Relaxed structures from a DFT study of interstitial H in amorphous In-Ga oxide (In:Ga = 1:1)

They can include metastable forms and reference structures, such as a clean host or a free molecule. Learned potentials proposed many of the starting structures, and made any amorphous part.

A periodic cell (Ga36HIn36O108, charge +1), relaxed in r2SCAN:
181
Lattice="13.2129 0 0 0 13.2129 0 0 0 13.2129" pbc="T T T"
O 1.089 3.33 0.101
In 5.712 5.528 0.137
O 2.032 10.901 0.09
O 8.96 12.063 0.224
O 5.776 0.066 0.278
Ga 12.67 0.005 0.439
O 8.982 3.346 0.372
Ga 0.203 4.966 0.367
O 11.172 1.19 0.455
In 9.719 5.322 0.466
In 8.146 8.128 0.522
O 2.771 0.843 0.569
In 4.699 1.981 0.586
O 6.282 3.467 0.695
O 10.293 7.424 0.71
In 0.071 10.143 0.875
Ga 2.992 6.362 0.976
O 11.759 4.645 1.085
In 3.258 9.564 1.201
O 1.348 5.835 1.575
Ga 2.411 12.485 1.555
O 3.602 3.441 1.745
In 11.617 2.725 1.789
O 9.137 9.591 1.781
O 0.533 12.211 1.8
Ga 6.652 0.046 1.895
O 8.219 1.153 1.934
O 4.64 6.105 1.883
Ga 9.004 11.408 1.924
O 13.208 1.434 1.961
In 1.845 2.409 1.979
O 7.222 7.337 2.216
Ga 10.537 8.469 2.245
O 3.809 11.437 2.162
O 1.425 9.188 2.283
In 7.502 3.193 2.366
O 8.83 5.006 2.504
O 5.529 1.311 2.619
O 11.965 9.549 2.641
O 4.46 8.801 2.731
O 7.337 11.824 2.796
H 9.542 4.617 3.029
Ga 5.55 7.396 2.975
O 10.244 12.288 3.027
O 2.408 0.484 3.214
Ga 4.195 4.223 3.316
Ga 1.184 5.388 3.38
O 0.665 3.639 3.524
O 10.757 2.443 3.613
O 6.021 4.2 3.62
O 10.087 7.348 3.599
In 0.339 0.294 3.692
In 9.338 0.867 3.793
In 4.746 10.583 3.798
O 2.973 5.545 3.945
O 13.143 6.581 3.919
In 8.211 6.562 3.995
In 0.559 8.613 4.067
In 4.285 0.917 4.237
In 11.267 10.788 4.229
O 8.333 2.832 4.34
O 3.394 2.82 4.379
O 6.491 9.72 4.562
O 6.231 6.997 4.679
O 9.41 10.397 4.945
O 12.728 12.07 4.901
In 11.353 6.437 4.976
In 7.507 11.486 5.026
O 5.203 12.383 5.048
Ga 10.134 3.41 5.169
O 9.459 5.23 5.29
O 11.966 8.702 5.319
O 0.109 1.492 5.418
O 8.433 0.046 5.455
Ga 0.325 3.327 5.465
In 6.7 3.622 5.533
O 2.064 7.572 5.463
O 11.9 4.356 5.601
O 3.881 10.204 5.632
O 1.105 10.074 5.666
Ga 2.85 5.904 5.854
Ga 6.529 8.472 5.933
O 5.184 2.062 6.019
Ga 3.586 3.193 6.192
O 1.85 4.272 6.194
O 4.607 4.804 6.174
O 8.385 7.823 6.18
Ga 2.568 9.145 6.26
Ga 0.766 11.741 6.304
O 10.312 2.002 6.418
Ga 9.155 9.501 6.493
O 2.434 12.606 6.6
Ga 4.231 11.783 6.654
O 7.514 10.256 6.927
O 7.55 2.311 7.002
O 7.187 5.088 7.074
O 11.122 6.763 7.124
Ga 8.884 0.836 7.162
In 12.104 1.086 7.224
Ga 11.987 8.483 7.166
O 5.518 7.791 7.351
In 8.937 6.272 7.505
Ga 5.97 1.274 7.579
O 13.127 3.036 7.585
Ga 5.287 5.916 7.56
O 10.589 9.671 7.638
O 3.163 6.21 7.707
O 13.045 12.432 7.697
O 4.554 0.102 7.82
In 11.903 4.758 7.82
O 10.281 12.889 7.825
O 3.048 2.485 7.858
O 2.876 8.864 8.023
Ga 2.804 0.606 8.054
O 4.907 10.767 8.062
O 7.288 13.151 8.081
O 0.218 8.595 8.207
Ga 1.748 7.374 8.39
O 9.859 4.635 8.52
O 0.56 5.769 8.485
In 1.677 3.939 8.589
Ga 4.66 9.027 8.63
In 7.856 3.597 8.662
Ga 10.403 11.273 8.687
In 6.837 11.169 8.786
O 8.966 1.769 9.063
O 5.774 5.247 9.213
O 6.085 2.261 9.268
O 12.111 1.107 9.506
O 8.185 6.932 9.549
O 8.838 10.746 9.539
O 1.882 0.346 9.568
O 6.337 9.245 9.706
In 0.081 12.498 9.843
O 12.13 4.532 10.004
Ga 10.38 1.263 10.078
O 11.64 11.101 10.076
In 7.487 0.654 10.203
In 4.76 3.596 10.201
O 3.043 4.824 10.19
O 1.517 7.438 10.269
In 8.413 8.848 10.348
Ga 13.193 6.11 10.354
O 11.927 7.471 10.362
In 13.13 9.172 10.383
O 1.171 10.771 10.353
Ga 10.281 4.566 10.527
O 3.911 8.889 10.463
O 1.413 2.898 10.562
Ga 6.954 5.923 10.626
O 8.363 4.331 10.656
O 6.533 12.135 10.717
In 12.726 2.504 11.118
O 9.631 13.18 11.124
O 10.661 2.759 11.216
In 3.313 6.889 11.216
In 2.921 10.633 11.377
O 3.749 12.55 11.406
Ga 5.612 8.948 11.47
In 2.397 0.922 11.576
O 6.102 4.41 11.589
O 5.522 7.002 11.551
O 9.979 9.145 11.708
O 3.77 2.569 11.862
Ga 2.285 4.028 11.87
O 0.771 5.479 11.925
O 10.531 5.872 11.851
In 10.295 11.248 11.911
O 0.277 0.574 11.985
O 7.558 1.671 11.981
Ga 11.154 7.733 12.114
Ga 5.386 12.092 12.142
O 7.321 9.093 12.176
Ga 7.596 3.467 12.294
O 4.825 10.319 12.544
O 12.697 8.768 12.555
O 3.485 5.294 12.739
O 7.757 6.101 12.917
In 9.193 0.968 13.119
O 3.112 7.885 13.183
O 11.949 11.568 13.157

A periodic cell (Ga36HIn36O108, charge +1), relaxed in HSE06:
181
Lattice="13.2129 0 0 0 13.2129 0 0 0 13.2129" pbc="T T T"
O 3.13 7.876 0.002
O 1.138 3.342 0.108
In 5.734 5.522 0.118
O 2.026 10.854 0.105
O 8.966 12.065 0.214
O 5.775 0.079 0.258
Ga 12.674 0.023 0.431
O 8.989 3.36 0.355
Ga 0.225 4.953 0.369
O 11.151 1.175 0.476
In 9.722 5.328 0.48
In 8.133 8.118 0.539
O 2.78 0.842 0.569
In 4.696 1.987 0.582
O 6.282 3.461 0.67
O 10.286 7.435 0.713
In 0.057 10.16 0.888
Ga 3.027 6.336 0.984
O 11.775 4.626 1.071
In 3.2 9.534 1.26
O 1.37 5.833 1.567
Ga 2.413 12.499 1.57
In 11.594 2.719 1.775
O 3.613 3.426 1.772
O 9.13 9.6 1.763
O 0.541 12.239 1.781
Ga 6.637 0.05 1.882
O 8.195 1.165 1.922
O 4.683 6.116 1.867
Ga 8.981 11.41 1.907
O 13.203 1.457 1.96
In 1.846 2.41 1.954
Ga 10.52 8.482 2.249
O 3.773 11.413 2.178
O 7.236 7.41 2.26
O 1.373 9.198 2.315
In 7.481 3.204 2.357
O 8.802 5.002 2.503
O 5.505 1.297 2.607
O 11.933 9.577 2.647
O 4.438 8.798 2.765
O 7.324 11.828 2.78
Ga 5.558 7.411 2.985
O 10.201 12.302 3.019
H 9.478 4.618 3.072
O 2.404 0.506 3.21
Ga 4.197 4.197 3.346
Ga 1.188 5.383 3.362
O 0.695 3.635 3.524
O 10.758 2.425 3.601
O 10.093 7.351 3.595
In 0.346 0.336 3.688
O 6.017 4.163 3.654
In 9.309 0.883 3.775
In 4.72 10.589 3.815
O 2.975 5.536 3.933
O 13.15 6.562 3.918
In 8.225 6.574 3.989
In 0.539 8.596 4.094
In 4.284 0.936 4.236
In 11.255 10.847 4.189
O 8.338 2.822 4.319
O 3.4 2.815 4.42
O 6.454 9.736 4.592
O 6.258 7.006 4.683
O 9.438 10.369 4.935
O 12.755 12.073 4.851
In 11.358 6.428 4.973
In 7.541 11.45 4.999
O 5.16 12.405 5.033
Ga 10.171 3.398 5.157
O 9.502 5.212 5.222
O 11.978 8.63 5.333
O 8.444 0.009 5.426
O 0.105 1.507 5.42
Ga 0.34 3.336 5.45
O 2.07 7.585 5.45
In 6.752 3.606 5.555
O 11.921 4.348 5.614
O 3.82 10.244 5.624
O 1.061 10.06 5.707
Ga 2.813 5.904 5.829
Ga 6.544 8.465 5.948
O 5.206 2.112 6.048
Ga 3.609 3.217 6.218
O 1.843 4.281 6.199
O 4.579 4.857 6.192
O 8.392 7.805 6.205
Ga 2.548 9.154 6.268
Ga 0.763 11.752 6.283
O 10.321 1.986 6.407
Ga 9.174 9.48 6.487
Ga 4.217 11.805 6.643
O 2.42 12.617 6.609
O 7.538 10.241 6.909
O 7.581 2.239 6.99
Ga 8.892 0.787 7.14
O 7.308 4.973 7.113
O 11.116 6.737 7.132
In 12.105 1.104 7.222
Ga 11.987 8.454 7.174
O 5.489 7.819 7.354
In 8.944 6.253 7.527
Ga 5.983 1.274 7.581
O 13.126 3.035 7.617
Ga 5.078 5.994 7.609
O 10.603 9.66 7.626
O 3.118 6.248 7.697
O 13.042 12.456 7.666
O 4.545 0.125 7.801
In 11.924 4.762 7.833
O 10.278 12.853 7.798
O 3.034 2.496 7.859
O 2.865 8.875 8.027
O 4.924 10.783 8.031
Ga 2.799 0.618 8.053
O 7.285 13.134 8.086
O 0.199 8.577 8.239
Ga 1.728 7.398 8.423
O 9.909 4.634 8.539
O 0.572 5.761 8.513
In 7.941 3.542 8.632
In 1.662 3.923 8.61
Ga 4.644 9.069 8.638
Ga 10.4 11.254 8.683
In 6.847 11.164 8.769
O 8.985 1.726 9.065
O 5.697 5.293 9.176
O 6.106 2.28 9.258
O 12.108 1.075 9.5
O 8.168 6.945 9.539
O 8.83 10.716 9.507
O 1.876 0.347 9.566
O 6.329 9.264 9.706
In 0.094 12.473 9.792
O 12.148 4.529 10.029
Ga 10.386 1.239 10.095
O 11.646 11.106 10.063
In 7.485 0.655 10.193
In 4.775 3.597 10.196
O 3.055 4.808 10.185
O 1.531 7.437 10.295
Ga 13.206 6.102 10.377
O 11.952 7.466 10.401
In 8.405 8.849 10.356
In 13.128 9.171 10.418
O 1.166 10.764 10.377
Ga 10.295 4.565 10.539
Ga 6.898 5.932 10.534
O 3.905 8.897 10.47
O 1.419 2.896 10.565
O 8.373 4.329 10.623
O 6.518 12.156 10.693
In 12.733 2.489 11.063
O 9.643 13.157 11.132
O 10.683 2.745 11.2
In 3.319 6.902 11.242
In 2.915 10.626 11.41
O 3.721 12.546 11.417
O 5.528 7.007 11.532
Ga 5.615 8.959 11.466
In 2.39 0.923 11.578
O 6.127 4.431 11.555
O 9.992 9.162 11.678
O 3.779 2.562 11.851
Ga 2.302 4.027 11.865
O 0.795 5.471 11.934
O 10.517 5.875 11.861
In 10.32 11.248 11.919
O 0.28 0.611 11.997
O 7.598 1.684 11.953
Ga 11.144 7.741 12.127
Ga 5.377 12.106 12.12
O 7.327 9.056 12.175
Ga 7.624 3.483 12.263
O 4.842 10.337 12.516
O 12.678 8.791 12.574
O 3.513 5.295 12.729
O 7.761 6.092 13.012
In 9.186 0.957 13.117
O 11.956 11.582 13.16

A periodic cell (Ga36HIn36O108, charge -1), relaxed in r2SCAN:
181
Lattice="13.2129 0 0 0 13.2129 0 0 0 13.2129" pbc="T T T"
In 5.738 5.533 0.142
H 12.527 6.729 0.114
O 2.034 10.892 0.087
O 8.9 12.054 0.222
O 5.743 0.039 0.305
O 8.969 3.259 0.3
Ga 0.037 5.291 0.266
In 8.209 8.131 0.4
Ga 12.639 0.011 0.468
O 11.149 1.191 0.494
In 9.726 5.259 0.525
O 2.734 0.87 0.591
In 4.687 1.983 0.612
O 6.27 3.46 0.721
O 10.236 7.41 0.767
In 0.065 10.19 0.88
Ga 2.996 6.31 0.952
O 11.714 4.56 1.075
In 3.247 9.555 1.206
O 1.403 5.702 1.56
Ga 2.413 12.512 1.606
O 3.557 3.439 1.75
In 1.732 2.525 1.808
O 9.088 9.592 1.774
O 0.528 12.22 1.803
Ga 6.618 0.041 1.924
In 11.563 2.728 1.856
O 4.631 6.078 1.878
Ga 8.948 11.399 1.924
O 8.188 1.136 1.964
O 13.192 1.443 1.973
O 7.198 7.275 2.023
O 3.817 11.426 2.15
In 7.591 3.238 2.346
Ga 10.477 8.476 2.28
O 1.415 9.204 2.297
O 8.853 4.897 2.399
O 5.466 1.281 2.624
O 11.938 9.542 2.637
O 4.532 8.822 2.706
O 7.277 11.797 2.832
Ga 5.591 7.385 2.88
O 10.197 12.281 3.009
O 2.412 0.418 3.257
Ga 4.176 4.197 3.328
Ga 1.174 5.374 3.367
O 0.655 3.628 3.541
O 6.006 4.152 3.622
In 0.359 0.36 3.722
O 10.823 2.319 3.709
In 8.252 6.313 3.748
O 10.022 7.39 3.655
In 9.32 0.856 3.805
In 4.814 10.601 3.778
O 13.122 6.57 3.882
O 2.966 5.535 3.962
In 0.524 8.602 4.058
In 11.263 10.822 4.196
In 4.251 0.91 4.253
O 3.38 2.814 4.404
O 8.346 2.816 4.366
O 6.34 6.917 4.542
O 6.476 9.719 4.725
O 9.418 10.357 4.891
O 12.72 12.1 4.882
In 11.322 6.425 4.96
O 5.238 12.391 5.048
Ga 10.112 3.415 5.141
In 7.529 11.502 5.095
O 9.437 5.234 5.336
O 11.954 8.664 5.311
O 8.46 0.068 5.489
O 0.143 1.504 5.47
Ga 0.319 3.344 5.476
In 6.696 3.599 5.532
O 2.047 7.578 5.453
O 3.771 10.284 5.531
O 11.893 4.368 5.595
O 1.025 10.066 5.703
Ga 6.557 8.269 5.839
Ga 2.845 5.908 5.863
O 5.176 2.049 6.041
Ga 3.575 3.19 6.207
O 1.845 4.284 6.213
O 4.599 4.794 6.195
Ga 2.541 9.172 6.22
O 8.356 7.901 6.338
Ga 0.747 11.761 6.298
O 10.312 2.047 6.473
Ga 9.188 9.546 6.498
Ga 4.237 11.781 6.619
O 2.427 12.609 6.588
O 7.54 2.318 7.029
O 7.772 10.572 7.017
O 7.166 5.086 7.056
O 11.127 6.764 7.128
Ga 8.897 0.866 7.199
Ga 11.999 8.479 7.153
In 12.096 1.12 7.266
O 5.511 7.744 7.285
In 8.936 6.251 7.476
Ga 5.959 1.269 7.606
O 13.112 3.062 7.59
Ga 5.296 5.88 7.596
O 10.633 9.698 7.642
O 3.181 6.247 7.702
O 13.045 12.463 7.7
O 4.549 0.077 7.824
O 3.018 2.462 7.848
In 11.888 4.774 7.835
O 4.997 10.729 7.943
O 10.284 12.904 7.863
Ga 2.798 0.59 8.047
O 2.897 8.899 7.973
O 7.29 13.184 8.13
O 0.216 8.595 8.212
Ga 1.77 7.406 8.376
O 9.848 4.639 8.531
O 0.581 5.782 8.469
In 1.646 3.909 8.612
Ga 4.689 9.022 8.572
In 7.831 3.613 8.678
Ga 10.398 11.28 8.705
In 6.873 11.173 8.818
O 8.987 1.791 9.094
O 5.83 5.226 9.24
O 6.063 2.251 9.284
O 12.142 1.135 9.548
O 1.902 0.321 9.573
O 8.208 6.904 9.562
O 6.361 9.222 9.645
O 8.895 10.751 9.675
In 0.073 12.527 9.856
O 12.128 4.569 10.014
Ga 10.415 1.297 10.113
O 3.055 4.798 10.14
O 11.649 11.104 10.088
In 7.512 0.647 10.214
In 4.761 3.596 10.219
O 1.553 7.495 10.241
Ga 0.023 6.129 10.32
In 8.466 8.804 10.348
O 1.184 10.797 10.314
O 11.963 7.465 10.43
O 3.925 8.915 10.414
In 13.103 9.217 10.373
O 1.407 2.856 10.547
Ga 10.281 4.573 10.55
O 8.359 4.275 10.658
Ga 7.036 5.912 10.729
O 6.524 12.129 10.723
O 9.645 13.203 11.146
O 10.693 2.778 11.249
In 3.306 6.885 11.21
In 12.758 2.552 11.322
Ga 5.61 8.942 11.419
In 2.911 10.626 11.372
O 3.747 12.546 11.423
O 5.482 7.012 11.54
In 2.398 0.919 11.574
O 6.09 4.38 11.608
Ga 2.249 4.043 11.839
O 0.916 5.47 11.807
O 9.979 9.06 11.799
O 3.751 2.565 11.884
O 10.453 5.855 11.878
In 10.261 11.206 11.913
O 0.281 0.564 12.027
O 7.483 1.615 12.003
O 7.312 9.13 12.117
Ga 11.267 7.662 12.229
Ga 5.384 12.078 12.154
Ga 7.567 3.416 12.284
O 12.688 8.961 12.495
O 4.818 10.3 12.527
O 3.514 5.269 12.71
O 7.727 6.114 12.724
In 9.174 0.963 13.132
O 0.896 3.396 13.201
O 3.084 7.864 13.199
O 11.877 11.598 13.202

A periodic cell (Ga36HIn36O108, charge -1), relaxed in HSE06:
181
Lattice="13.2129 0 0 0 13.2129 0 0 0 13.2129" pbc="T T T"
O 3.105 7.81 0.013
O 11.902 11.602 0.011
In 5.744 5.514 0.124
H 12.543 6.758 0.184
O 8.93 12.075 0.214
O 5.739 0.052 0.28
O 8.984 3.27 0.293
Ga 0.022 5.317 0.269
In 8.192 8.127 0.407
Ga 12.686 0.004 0.475
O 11.184 1.184 0.509
In 9.737 5.262 0.532
In 4.674 1.991 0.625
O 2.743 0.901 0.669
O 6.267 3.444 0.718
O 10.219 7.432 0.75
In 0.075 10.174 0.87
Ga 3.02 6.25 0.955
O 11.713 4.539 1.077
In 3.188 9.509 1.225
O 1.426 5.64 1.558
Ga 2.457 12.586 1.745
In 1.7 2.615 1.75
O 3.553 3.446 1.773
O 9.085 9.61 1.757
O 0.601 12.233 1.756
Ga 6.615 0.054 1.897
In 11.576 2.714 1.862
O 4.67 6.073 1.855
Ga 8.934 11.413 1.907
O 8.173 1.162 1.959
O 0.014 1.457 2.015
O 7.215 7.327 2.045
O 3.796 11.385 2.123
In 7.574 3.256 2.349
Ga 10.466 8.495 2.272
O 1.374 9.196 2.329
O 8.803 4.921 2.372
O 5.437 1.252 2.616
O 11.912 9.572 2.647
O 4.513 8.812 2.708
O 7.278 11.817 2.81
Ga 5.596 7.392 2.868
O 10.164 12.324 2.992
O 2.449 0.315 3.411
Ga 4.167 4.17 3.364
Ga 1.184 5.38 3.374
O 0.672 3.636 3.554
O 5.99 4.114 3.647
O 10.039 7.381 3.631
O 10.794 2.338 3.693
In 8.269 6.334 3.738
In 0.401 0.42 3.766
In 9.289 0.887 3.8
In 4.78 10.587 3.779
O 13.123 6.559 3.872
O 2.975 5.527 3.97
In 0.503 8.587 4.082
In 11.25 10.906 4.135
In 4.296 0.92 4.293
O 3.383 2.792 4.433
O 8.338 2.835 4.367
O 6.361 6.926 4.527
O 6.454 9.728 4.722
O 12.755 12.105 4.832
O 9.451 10.373 4.881
In 11.325 6.436 4.968
O 5.232 12.375 5.043
Ga 10.112 3.429 5.14
In 7.534 11.494 5.067
O 9.444 5.246 5.313
O 11.972 8.572 5.339
O 2.053 7.579 5.444
O 8.447 0.066 5.468
O 0.121 1.537 5.489
Ga 0.312 3.371 5.488
O 3.735 10.293 5.521
In 6.707 3.602 5.551
O 11.888 4.383 5.602
O 0.995 10.052 5.726
Ga 6.567 8.271 5.83
Ga 2.842 5.913 5.873
O 5.188 2.063 6.062
Ga 3.574 3.196 6.225
O 1.842 4.293 6.219
O 4.592 4.796 6.213
Ga 2.523 9.17 6.222
O 8.362 7.915 6.347
Ga 0.745 11.759 6.281
O 10.306 2.046 6.462
Ga 9.201 9.56 6.485
Ga 4.229 11.777 6.612
O 2.42 12.586 6.619
O 7.547 2.315 7.039
O 7.777 10.584 6.983
O 7.173 5.075 7.072
Ga 8.894 0.855 7.185
O 11.103 6.75 7.156
Ga 11.996 8.453 7.178
In 12.082 1.145 7.272
O 5.523 7.745 7.279
In 8.923 6.259 7.488
Ga 5.964 1.274 7.623
O 13.087 3.081 7.599
Ga 5.285 5.887 7.609
O 10.646 9.707 7.624
O 3.191 6.267 7.699
O 13.036 12.489 7.659
O 4.547 0.082 7.808
O 2.985 2.451 7.836
In 11.875 4.791 7.845
O 10.279 12.901 7.846
O 5.004 10.726 7.924
O 2.899 8.897 7.967
Ga 2.799 0.582 8.054
O 7.292 13.19 8.132
O 0.214 8.568 8.234
Ga 1.78 7.404 8.397
O 9.83 4.64 8.522
O 0.596 5.773 8.484
In 1.625 3.893 8.617
Ga 4.692 9.024 8.561
In 7.857 3.599 8.68
Ga 10.393 11.281 8.698
In 6.872 11.178 8.79
O 8.994 1.777 9.104
O 5.822 5.236 9.248
O 6.066 2.263 9.289
O 1.904 0.322 9.582
O 12.148 1.11 9.55
O 8.206 6.921 9.572
O 6.357 9.239 9.638
O 8.873 10.744 9.621
In 0.088 12.503 9.788
O 12.101 4.603 9.994
Ga 10.425 1.29 10.117
O 3.057 4.771 10.128
O 11.648 11.12 10.078
In 7.526 0.641 10.215
In 4.769 3.6 10.232
Ga 0.018 6.132 10.318
O 1.567 7.485 10.258
In 8.456 8.825 10.341
O 1.184 10.784 10.269
O 11.971 7.475 10.436
O 3.928 8.895 10.399
In 13.113 9.212 10.394
O 1.381 2.863 10.534
Ga 10.284 4.579 10.557
O 8.369 4.279 10.654
Ga 7.034 5.916 10.725
O 6.493 12.156 10.69
O 10.724 2.776 11.238
In 3.31 6.886 11.232
O 9.675 13.195 11.154
In 12.766 2.52 11.336
Ga 5.613 8.938 11.404
In 2.905 10.587 11.35
O 5.479 7.003 11.537
O 3.701 12.521 11.464
In 2.397 0.903 11.591
O 6.107 4.363 11.605
Ga 2.231 4.045 11.807
O 0.896 5.465 11.807
O 9.981 9.102 11.759
O 3.733 2.543 11.884
O 10.458 5.861 11.891
In 10.308 11.22 11.928
O 7.542 1.616 11.99
O 0.312 0.586 12.056
O 7.316 9.093 12.107
Ga 5.368 12.079 12.136
Ga 11.231 7.686 12.209
Ga 7.589 3.412 12.28
O 12.645 8.96 12.498
O 4.838 10.302 12.48
O 3.516 5.238 12.691
O 7.715 6.107 12.731
In 9.207 0.971 13.136
O 0.874 3.393 13.168
O 1.988 10.678 13.209

A periodic cell (Ga36HIn36O108, charge -1), relaxed in r2SCAN:
181
Lattice="13.2129 0 0 0 13.2129 0 0 0 13.2129" pbc="T T T"
O 1.979 10.864 0.042
O 11.973 11.598 0.032
In 5.752 5.576 0.134
O 1.226 3.426 0.186
O 9.009 12.064 0.203
O 5.766 0.039 0.29
O 9.014 3.29 0.285
Ga 0.24 4.982 0.409
In 8.234 8.186 0.376
Ga 12.699 0.068 0.49
O 2.845 0.878 0.639
O 11.145 1.156 0.615
In 4.742 2.007 0.607
In 9.736 5.282 0.553
O 6.322 3.494 0.717
O 10.318 7.39 0.756
In 0.074 10.152 0.887
Ga 3.008 6.37 0.983
O 11.809 4.633 1.118
In 3.259 9.604 1.155
O 1.357 5.915 1.613
Ga 2.439 12.568 1.649
O 3.665 3.468 1.772
O 9.135 9.591 1.755
O 0.582 12.249 1.839
Ga 6.681 0.051 1.886
O 8.248 1.14 1.926
In 11.615 2.748 1.869
O 4.662 6.114 1.88
Ga 9.029 11.409 1.903
O 0.036 1.49 2.011
In 1.889 2.458 2.008
O 7.226 7.295 2.005
O 3.808 11.453 2.156
In 7.648 3.223 2.331
Ga 10.508 8.463 2.274
O 1.443 9.227 2.3
O 8.898 4.896 2.419
O 5.55 1.295 2.628
O 11.961 9.526 2.645
O 4.518 8.85 2.664
O 7.355 11.822 2.801
Ga 5.618 7.45 2.86
O 10.263 12.249 3.03
O 2.427 0.503 3.291
Ga 4.265 4.275 3.318
Ga 1.228 5.419 3.409
O 0.697 3.675 3.539
O 6.094 4.202 3.633
O 10.023 7.373 3.638
In 0.328 0.323 3.712
O 10.846 2.312 3.699
In 9.362 0.816 3.788
In 8.232 6.31 3.756
In 4.727 10.597 3.801
O 3.023 5.578 3.953
O 13.149 6.577 3.96
In 0.541 8.614 4.052
In 4.318 0.95 4.25
O 8.378 2.762 4.344
In 11.259 10.757 4.252
O 3.458 2.863 4.377
O 6.322 6.947 4.525
O 6.43 9.709 4.635
In 11.308 6.392 4.94
O 9.364 10.344 4.866
O 12.7 12.09 4.904
In 7.488 11.501 5.036
Ga 10.127 3.393 5.125
O 5.208 12.4 5.061
O 9.42 5.207 5.319
O 11.941 8.71 5.283
O 0.165 1.518 5.432
O 2.116 7.611 5.394
O 8.492 0.026 5.489
Ga 0.334 3.368 5.474
In 6.764 3.547 5.505
O 11.871 4.348 5.567
O 3.749 10.302 5.58
O 1.019 10.066 5.715
Ga 6.514 8.313 5.825
Ga 2.866 5.948 5.879
O 5.19 2.084 6.05
O 1.878 4.298 6.136
Ga 3.59 3.227 6.194
O 4.573 4.872 6.239
O 8.306 7.86 6.309
Ga 2.523 9.171 6.253
Ga 0.724 11.753 6.318
O 10.313 2.006 6.454
Ga 9.091 9.525 6.458
O 2.378 12.631 6.641
Ga 4.179 11.819 6.652
O 7.592 10.469 6.935
O 7.549 2.307 7.025
O 7.213 5.07 7.012
O 11.108 6.755 7.088
Ga 11.945 8.482 7.122
Ga 8.886 0.833 7.206
In 12.143 1.171 7.189
O 5.452 7.718 7.257
O 13.195 3.135 7.515
Ga 5.514 5.851 7.539
In 8.969 6.257 7.478
Ga 5.944 1.281 7.623
O 10.551 9.673 7.557
O 12.966 12.446 7.685
O 4.5 0.123 7.835
In 11.862 4.727 7.841
O 2.914 6.15 7.759
O 3.035 2.525 7.86
O 2.852 8.834 7.996
O 4.874 10.743 8.001
O 10.225 12.885 8.016
Ga 2.75 0.649 8.096
O 7.246 13.166 8.105
O 0.158 8.593 8.188
Ga 1.644 7.393 8.41
In 1.749 4.109 8.543
O 9.837 4.625 8.525
O 0.42 5.79 8.544
Ga 4.626 9.004 8.593
In 7.854 3.587 8.692
Ga 10.323 11.183 8.697
In 6.785 11.168 8.777
O 8.946 1.768 9.083
O 5.892 5.208 9.22
O 12.102 1.34 9.309
O 6.066 2.263 9.288
O 1.806 0.362 9.599
O 8.202 6.921 9.559
O 6.274 9.201 9.642
O 8.756 10.699 9.553
In 13.192 12.46 9.804
Ga 10.415 1.14 9.983
O 11.523 10.733 10.032
O 12.082 4.476 10.054
In 7.508 0.609 10.226
In 4.773 3.621 10.217
O 3.089 4.88 10.213
O 1.454 7.45 10.288
O 1.134 10.74 10.253
Ga 13.12 6.083 10.402
O 11.854 7.435 10.402
In 8.373 8.833 10.352
O 3.856 8.903 10.436
In 13.056 9.154 10.375
O 1.433 2.985 10.539
Ga 10.274 4.455 10.624
O 8.374 4.276 10.678
Ga 7.054 5.927 10.737
O 6.453 12.125 10.699
In 12.735 2.491 11.031
H 12.031 12.85 11.073
O 9.558 13.133 11.068
O 10.647 2.619 11.237
In 3.274 6.904 11.217
In 2.848 10.65 11.334
Ga 5.543 8.945 11.434
O 3.697 12.564 11.417
O 5.473 7.011 11.537
In 2.388 0.962 11.612
O 6.105 4.405 11.612
O 3.79 2.579 11.873
Ga 2.301 4.046 11.888
O 10.542 5.794 11.925
O 9.854 9.072 11.862
In 10.388 11.237 11.906
O 7.504 1.622 12.007
O 0.756 5.502 11.951
O 7.234 9.158 12.13
Ga 5.335 12.091 12.146
Ga 11.128 7.696 12.157
O 0.384 0.896 12.257
Ga 7.576 3.42 12.297
O 4.754 10.321 12.527
O 12.641 8.791 12.561
O 7.762 6.163 12.707
O 3.499 5.312 12.751
In 9.245 0.989 13.064
O 3.102 7.893 13.189
